Relaxed crystal structures

YHI2 (P63/mmc), relaxed in r2SCAN+rVV10:
{"group": "P6_3/mmc", "cell": {"a": 3.985, "c": 15.454}, "sites": [["Y", "2b", 0, 0, 0.25], ["H", "2c", "1/3", "2/3", 0.25], ["I", "4f", "1/3", "2/3", 0.6133]]}

Cs2TlYI6 (P21/c), relaxed in r2SCAN+rVV10:
{"group": "P2_1/n", "cell": {"a": 8.208, "b": 9.189, "c": 12.464, "beta": 91.22}, "sites": [["Y", "2a", 0, 0, 0], ["Tl", "2d", 0, 0, 0.5], ["Cs", "4e", 0.9551, 0.5911, 0.2457], ["I", "4e", 0.0885, 0.9888, 0.2362], ["I", "4e", 0.6887, 0.8319, 0.0392], ["I", "4e", 0.1645, 0.7103, 0.9608]]}

YI3 (R-3), relaxed in r2SCAN+rVV10:
{"group": "R-3", "cell": {"a": 7.493, "c": 20.813}, "sites": [["Y", "6c", 0, 0, 0.1663], ["I", "18f", 0.3342, 0.3252, 0.0825]]}

YICl2 (Cmcm), relaxed in r2SCAN+rVV10:
{"group": "Cmcm", "cell": {"a": 3.959, "b": 13.122, "c": 8.581}, "sites": [["Y", "4c", 0, 0.2408, 0.25], ["I", "4c", 0, 0.5649, 0.25], ["Cl", "8f", 0, 0.1657, 0.5715]]}

YCu3I6 (Pmn21), relaxed in r2SCAN+rVV10:
{"group": "Pmn2_1", "cell": {"a": 12.553, "b": 7.429, "c": 6.936}, "sites": [["Y", "2a", 0, 0.2415, 0], ["Cu", "2a", 0, 0.3863, 0.4325], ["Cu", "4b", 0.1402, 0.1083, 0.389], ["I", "2a", 0, 0.5654, 0.7453], ["I", "4b", 0.1732, 0.0695, 0.7537], ["I", "2a", 0, 0.8979, 0.245], ["I", "4b", 0.1735, 0.418, 0.2421]]}

Li2YCuI6 (Pmn21), relaxed in r2SCAN+rVV10:
{"group": "Pmn2_1", "cell": {"a": 13.217, "b": 7.403, "c": 7.181}, "sites": [["Y", "2a", 0, 0.273, 0], ["Cu", "2a", 0, 0.4919, 0.4039], ["Li", "4b", 0.1675, 0.0861, 0.4009], ["I", "2a", 0, 0.5898, 0.743], ["I", "4b", 0.1638, 0.0864, 0.7743], ["I", "2a", 0, 0.93, 0.246], ["I", "4b", 0.1662, 0.4283, 0.2452]]}

YSbI6 (R3), relaxed in r2SCAN+rVV10:
{"group": "R3", "cell": {"a": 7.485, "c": 20.687}, "sites": [["Y", "3a", 0, 0, 0.1663], ["Sb", "3a", 0, 0, 0.8338], ["I", "9b", 0.3345, 0.3281, 0.0824], ["I", "9b", 0.6652, 0.6732, 0.918]]}

YAlI6 (P-1), relaxed in r2SCAN+rVV10:
{"group": "P-1", "cell": {"a": 7.411, "b": 8.62, "c": 11.94, "alpha": 90.02, "beta": 65.96, "gamma": 73.53}, "sites": [["Y", "1a", 0, 0, 0], ["Y", "1c", 0, 0.5, 0], ["Al", "2i", -0.0037, 0.25, 0.3798], ["I", "2i", 0.3282, 0.1703, 0.915], ["I", "2i", 0.6722, 0.3308, 0.0773], ["I", "2i", -0.0048, -0.0033, 0.2565], ["I", "2i", -0.0075, 0.5048, 0.2577], ["I", "2i", 0.3266, 0.1733, 0.4048], ["I", "2i", 0.6692, 0.3247, 0.5735]]}

YAlI2Br4 (P-1), relaxed in r2SCAN+D4:
{"group": "P-1", "cell": {"a": 7.589, "b": 8.243, "c": 10.794, "alpha": 89.92, "beta": 68.57, "gamma": 76.17}, "sites": [["Y", "1a", 0, 0, 0], ["Y", "1c", 0, 0.5, 0], ["Al", "2i", -0.0472, 0.2603, 0.382], ["Br", "2i", 0.2713, 0.1902, 0.9673], ["Br", "2i", 0.7406, 0.3075, 0.0025], ["Br", "2i", -0.1323, 0.0449, 0.2818], ["Br", "2i", -0.1333, 0.5121, 0.2816], ["I", "2i", 0.3077, 0.1838, 0.3388], ["I", "2i", 0.7182, 0.3102, 0.6174]]}

Y7SbI24 (R3), relaxed in r2SCAN+rVV10:
{"group": "R3", "cell": {"a": 14.983, "c": 20.783}, "sites": [["Y", "3a", 0, 0, 0.1663], ["Y", "9b", 0.5006, 0.0003, 0.1662], ["Sb", "3a", 0, 0, 0.8334], ["Y", "9b", 0.4996, 0, 0.8336], ["I", "9b", 0.8331, 0.8367, 0.0826], ["I", "9b", 0.3332, 0.8376, 0.0822], ["I", "9b", 0.833, 0.3365, 0.0826], ["I", "9b", 0.3323, 0.3372, 0.082], ["I", "9b", 0.1672, 0.1643, 0.917], ["I", "9b", 0.6669, 0.1625, 0.9175], ["I", "9b", 0.167, 0.6624, 0.9176], ["I", "9b", 0.6676, 0.6621, 0.9181]]}
